Relaxed structures: C2/c ZrMo2O8(20-1) on P-421m BaS3(101)

2 cells of ZrMo2O8(20-1) on 2 of BaS3(101), with [010] along [10-1]; the film is strained by +4.9% and +2.3% in the plane and −3.2% along its normal. The learned potential PET-MAD placed the film on the substrate, for up to three pairs of terminations. DFT then relaxed up to 6 Å on each side of the interface, with the rest of the substrate held and the rest of the film rigid, and the same atoms of each slab alone.

The interface (24 Ba, 28 Mo, 112 O, 72 S and 14 Zr atoms), relaxed in r2SCAN+rVV10:
250
Lattice="0 8.0323 0 -13.7377 0 0 0 0 53.76" pbc="T T F"
S -9.108 2.552 6.614
S -2.24 2.552 6.614
Ba -10.295 7.825 7.447
Ba -3.426 7.825 7.447
S -11.452 4.747 7.881
S -4.583 4.747 7.881
S -13.682 7.42 7.913
S -6.813 7.42 7.913
S -8.08 5.816 8.192
S -1.211 5.816 8.192
S -10.237 3.094 8.26
S -3.368 3.094 8.26
Ba -6.928 2.901 8.941
Ba -0.059 2.901 8.941
S -12.546 7.954 9.574
S -5.677 7.954 9.574
S -9.065 0.553 10.266
S -2.197 0.553 10.266
Ba -10.315 5.653 10.793
Ba -3.446 5.653 10.793
S -11.548 2.691 11.501
S -4.679 2.691 11.501
S -6.878 5.264 11.527
S -0.009 5.264 11.527
S -10.327 1.046 11.842
S -3.458 1.046 11.842
S -8.1 3.614 11.851
S -1.231 3.614 11.851
Ba -6.869 0.601 12.571
Ba 0 0.601 12.571
S -12.507 5.719 13.127
S -5.638 5.719 13.127
S -9.072 6.453 13.795
S -2.204 6.453 13.795
Ba -10.303 3.538 14.351
Ba -3.434 3.538 14.351
S -11.534 0.525 15.071
S -4.665 0.525 15.071
S -6.869 3.091 15.09
S 0 3.091 15.09
S -8.1 1.456 15.412
S -1.231 1.456 15.412
S -10.303 6.923 15.393
S -3.434 6.923 15.393
Ba -6.869 6.475 16.131
Ba 0 6.475 16.131
S -12.507 3.561 16.688
S -5.638 3.561 16.688
S -9.072 4.294 17.355
S -2.204 4.294 17.355
Ba -10.303 1.38 17.912
Ba -3.434 1.38 17.912
S -11.534 6.399 18.631
S -4.665 6.399 18.631
S -6.869 0.932 18.651
S 0 0.932 18.651
S -10.303 4.765 18.953
S -3.434 4.765 18.953
S -8.1 7.33 18.973
S -1.231 7.33 18.973
Ba -6.869 4.317 19.692
Ba 0 4.317 19.692
S -12.507 1.403 20.249
S -5.638 1.403 20.249
S -9.072 2.136 20.916
S -2.204 2.136 20.916
Ba -10.303 7.254 21.473
Ba -3.434 7.254 21.473
S -4.684 4.249 22.2
S -11.505 4.278 22.186
S -6.859 6.821 22.192
S 0.001 6.837 22.238
S -3.437 2.613 22.522
S -10.274 2.665 22.531
S -1.229 5.194 22.546
S -8.092 5.205 22.561
Ba -13.623 2.165 23.129
Ba -6.924 2.203 23.253
S -5.675 7.337 23.826
S -12.521 7.275 23.869
S -2.302 8.025 24.389
S -9.066 0.022 24.512
Ba -3.562 5.106 25.008
S -4.701 2.124 25.806
S -11.487 2.269 25.786
S -1.212 3.255 25.795
S -10.407 0.525 25.987
S -3.507 0.455 26.02
S -6.816 4.838 26.023
S -8.063 3.222 26.262
S -13.666 4.714 26.404
Ba -0.202 0.271 26.64
Ba -10.405 5.273 26.774
Ba -6.952 0.119 26.883
S -5.485 5.286 27.618
O -12.139 7.413 28.232
O -1.671 6.517 28.278
S -13.394 4.291 28.433
O -8.493 6.32 28.417
O -1.74 1.53 28.496
O -8.966 1.137 28.555
O -6.471 2.423 28.866
O -3.164 4.353 29.025
O -9.421 3.907 29.062
Mo -8.302 2.538 29.274
Mo -1.651 5.214 29.39
Zr -5.109 3.698 29.744
Zr -12.007 7.74 30.042
Mo -8.473 5.863 30.111
Mo -1.692 1.718 30.183
O -3.683 2.151 30.27
O -7.154 4.472 30.399
O -10.433 6.373 30.378
O -0.272 0.486 30.547
O -1.138 3.323 30.569
O -7.741 7.172 30.859
O -8.357 2.122 31.018
O -1.517 6 30.98
O -11.183 1.295 31.058
O -4.517 5.198 31.106
O -11.874 3.812 31.514
O -5.158 7.879 31.538
O -5.674 2.64 31.627
O -12.593 6.477 31.62
O -2.452 0.736 31.723
O -9.245 4.844 31.757
Mo -4.42 1.298 31.949
Mo -11.158 5.273 31.955
Zr -7.727 3.473 32.431
Zr -0.898 7.435 32.431
Mo -11.098 1.393 32.865
Mo -4.261 5.383 32.867
O -13.089 0.81 33.051
O -6.23 4.854 33.067
O -9.786 2.655 33.228
O -2.93 6.66 33.198
O -3.555 3.931 33.333
O -10.414 7.959 33.315
O -4.154 1.163 33.703
O -11.031 5.187 33.718
O -7.089 1.975 33.778
O -0.24 5.984 33.777
O -0.782 3.26 34.155
O -7.651 7.277 34.155
O -1.455 0.495 34.314
O -8.324 4.511 34.314
O -11.897 2.311 34.438
O -5.028 6.327 34.438
Mo -0.138 1.782 34.643
Mo -7.007 5.798 34.643
Zr -10.363 3.708 35.09
Zr -3.494 7.724 35.09
Mo -6.877 1.79 35.535
Mo -0.008 5.806 35.535
O -8.851 2.302 35.738
O -1.982 6.319 35.738
O -5.579 0.495 35.876
O -12.448 4.511 35.876
O -6.181 3.248 36.018
O -13.05 7.264 36.018
O -13.645 1.96 36.402
O -6.776 5.976 36.402
O -2.87 1.179 36.457
O -9.738 5.195 36.457
O -3.476 3.914 36.846
O -10.345 7.93 36.846
O -10.937 2.653 36.978
O -4.068 6.669 36.978
O -7.667 0.838 37.116
O -0.798 4.854 37.116
Mo -9.641 1.354 37.32
Mo -2.772 5.37 37.32
Zr -13.023 3.454 37.762
Zr -6.154 7.47 37.762
Mo -2.639 1.359 38.216
Mo -9.508 5.375 38.216
O -4.618 0.83 38.42
O -11.487 4.846 38.42
O -1.327 2.65 38.539
O -8.196 6.667 38.539
O -8.844 3.906 38.699
O -1.975 7.922 38.699
O -9.424 1.165 39.079
O -12.345 1.982 39.125
O -2.555 5.181 39.079
O -5.476 5.998 39.125
O -6.036 3.26 39.505
O -12.905 7.277 39.505
O -6.708 0.495 39.663
O -13.577 4.511 39.663
O -3.413 2.311 39.788
O -10.281 6.327 39.788
Mo -5.392 1.782 39.992
Mo -12.261 5.798 39.992
Zr -1.879 3.708 40.44
Zr -8.748 7.724 40.44
Mo -12.13 1.79 40.884
Mo -5.262 5.806 40.884
O -0.367 2.302 41.087
O -7.236 6.319 41.087
O -10.833 0.495 41.226
O -3.964 4.511 41.226
O -11.435 3.248 41.367
O -4.566 7.264 41.367
O -5.161 1.96 41.751
O -12.03 5.976 41.751
O -8.101 1.164 41.851
O -1.232 5.18 41.851
O -8.746 3.956 42.163
O -1.877 7.972 42.163
O -2.45 2.658 42.319
O -9.319 6.675 42.319
O -12.949 0.821 42.459
O -6.08 4.837 42.459
Mo -1.167 1.363 42.688
Mo -8.036 5.379 42.688
Zr -4.533 3.477 43.093
Zr -11.402 7.493 43.093
Mo -8.041 1.217 43.62
Mo -1.172 5.234 43.62
O -9.865 0.785 43.794
O -2.996 4.802 43.794
O -6.633 2.548 43.884
O -13.502 6.564 43.884
O -0.395 3.812 44.057
O -7.264 7.828 44.057
O -1.025 1.138 44.475
O -3.958 2.077 44.5
O -7.894 5.154 44.475
O -10.826 6.093 44.5
O -11.285 3.166 44.646
O -4.416 7.182 44.646
O -12.067 0.491 44.982
O -5.198 4.507 44.982
O -8.681 2.295 45.342
O -1.812 6.311 45.342
Mo -10.704 1.841 45.51
Zr -7.025 3.561 45.529
Mo -3.835 5.858 45.51
Zr -0.156 7.577 45.529
Mo -3.952 2.396 46.276
Mo -10.821 6.413 46.276
O -3.025 3.85 46.513
O -9.894 7.866 46.513
O -5.753 2.618 46.798
O -12.622 6.635 46.798
O -3.124 1.116 47.034
O -9.993 5.132 47.034
O -11.101 2.191 47.111
O -4.232 6.207 47.111

The strained slab of C2/c ZrMo2O8(20-1) alone (28 Mo, 112 O and 14 Zr atoms), relaxed in r2SCAN+rVV10:
154
Lattice="0 8.0323 0 -13.7377 0 0 0 0 32" pbc="T T F"
O -1.679 5.375 6.53
O -8.228 5.704 6.65
O -1.141 2.418 6.864
O -13.035 6.974 6.964
O -2.212 7.969 7.248
O -9.894 0.667 7.307
O -6.917 2.137 7.276
O -9.434 3.424 7.527
Mo -1.092 6.643 7.468
Mo -8.673 1.927 7.814
Zr -11.7 7.798 8.184
Mo -8.448 5.713 8.323
Mo -1.561 1.83 8.385
Zr -5.424 3.278 8.362
O -3.716 2.103 8.49
O -10.386 6.236 8.5
O -7.744 7.163 8.838
O -0.157 0.561 8.865
O -7.138 4.356 8.907
O -1.224 6.117 9.21
O -1.255 3.116 9.436
O -4.447 4.825 9.425
O -11.32 1.342 9.486
O -8.475 1.878 9.566
O -11.989 3.96 9.786
O -4.99 7.582 9.842
O -12.328 6.74 9.914
O -2.433 0.626 10.031
O -5.745 2.303 9.991
O -9.277 4.8 10.066
Mo -4.247 1.02 10.207
Mo -11.139 5.323 10.262
Zr -0.803 7.448 10.692
Zr -7.82 3.453 10.82
Mo -4.267 5.289 11.185
Mo -11.125 1.352 11.255
O -6.255 4.793 11.422
O -13.066 0.772 11.457
O -2.945 6.535 11.499
O -9.84 2.667 11.595
O -10.366 7.941 11.669
O -3.629 3.891 11.845
O -4.192 1.069 11.977
O -11.035 5.167 12.03
O -7.136 1.955 12.13
O -0.196 5.988 12.107
O -0.807 3.249 12.493
O -7.676 7.265 12.493
O -1.48 0.483 12.652
O -8.348 4.499 12.652
O -11.922 2.299 12.776
O -5.053 6.315 12.776
Mo -0.163 1.77 12.981
Mo -7.032 5.786 12.981
Zr -10.388 3.696 13.428
Zr -3.519 7.712 13.428
Mo -6.902 1.778 13.873
Mo -0.033 5.794 13.873
O -8.876 2.291 14.076
O -2.007 6.307 14.076
O -5.604 0.483 14.214
O -12.473 4.499 14.214
O -6.206 3.237 14.355
O -13.075 7.253 14.355
O -13.67 1.949 14.739
O -6.801 5.965 14.739
O -2.894 1.167 14.795
O -9.763 5.183 14.795
O -3.501 3.902 15.184
O -10.37 7.918 15.184
O -10.962 2.641 15.316
O -4.093 6.657 15.316
O -7.692 0.827 15.453
O -0.823 4.843 15.453
Mo -9.666 1.343 15.657
Mo -2.797 5.359 15.657
Zr -13.048 3.442 16.1
Zr -6.179 7.458 16.1
Mo -2.663 1.347 16.554
Mo -9.532 5.364 16.554
O -4.643 0.819 16.758
O -11.512 4.835 16.758
O -1.352 2.639 16.877
O -8.221 6.655 16.877
O -8.869 3.895 17.037
O -2 7.911 17.037
O -9.449 1.153 17.416
O -2.58 5.169 17.416
O -12.37 1.97 17.463
O -5.501 5.986 17.463
O -6.061 3.249 17.842
O -12.93 7.265 17.842
O -6.733 0.483 18.001
O -13.602 4.499 18.001
O -3.437 2.299 18.126
O -10.306 6.315 18.126
Mo -5.417 1.77 18.33
Mo -12.286 5.786 18.33
Zr -1.903 3.696 18.777
Zr -8.772 7.712 18.777
Mo -12.155 1.778 19.222
Mo -5.287 5.794 19.222
O -0.392 2.291 19.425
O -7.26 6.307 19.425
O -10.858 0.483 19.563
O -3.989 4.499 19.563
O -11.46 3.237 19.705
O -4.591 7.253 19.705
O -5.185 1.949 20.089
O -12.054 5.965 20.089
O -8.126 1.153 20.189
O -1.257 5.169 20.189
O -8.771 3.945 20.5
O -1.902 7.961 20.5
O -2.475 2.647 20.657
O -9.344 6.663 20.657
O -12.973 0.809 20.797
O -6.105 4.825 20.797
Mo -1.192 1.352 21.026
Mo -8.061 5.368 21.026
Zr -4.558 3.465 21.431
Zr -11.427 7.481 21.431
Mo -8.066 1.206 21.957
Mo -1.197 5.222 21.957
O -9.889 0.774 22.131
O -3.021 4.79 22.131
O -6.658 2.537 22.222
O -13.527 6.553 22.222
O -0.42 3.8 22.395
O -7.288 7.816 22.395
O -1.05 1.126 22.813
O -3.982 2.065 22.838
O -7.919 5.142 22.813
O -10.851 6.081 22.838
O -11.309 3.154 22.984
O -4.441 7.171 22.984
O -12.092 0.479 23.32
O -5.223 4.495 23.32
O -8.705 2.283 23.68
O -1.837 6.299 23.68
Mo -10.729 1.83 23.847
Mo -3.86 5.846 23.847
Zr -7.05 3.549 23.867
Zr -0.181 7.565 23.867
Mo -3.977 2.385 24.614
Mo -10.846 6.401 24.614
O -3.05 3.838 24.851
O -9.919 7.854 24.851
O -5.778 2.607 25.136
O -12.646 6.623 25.136
O -3.149 1.104 25.372
O -11.126 2.179 25.449
O -10.018 5.12 25.372
O -4.257 6.195 25.449
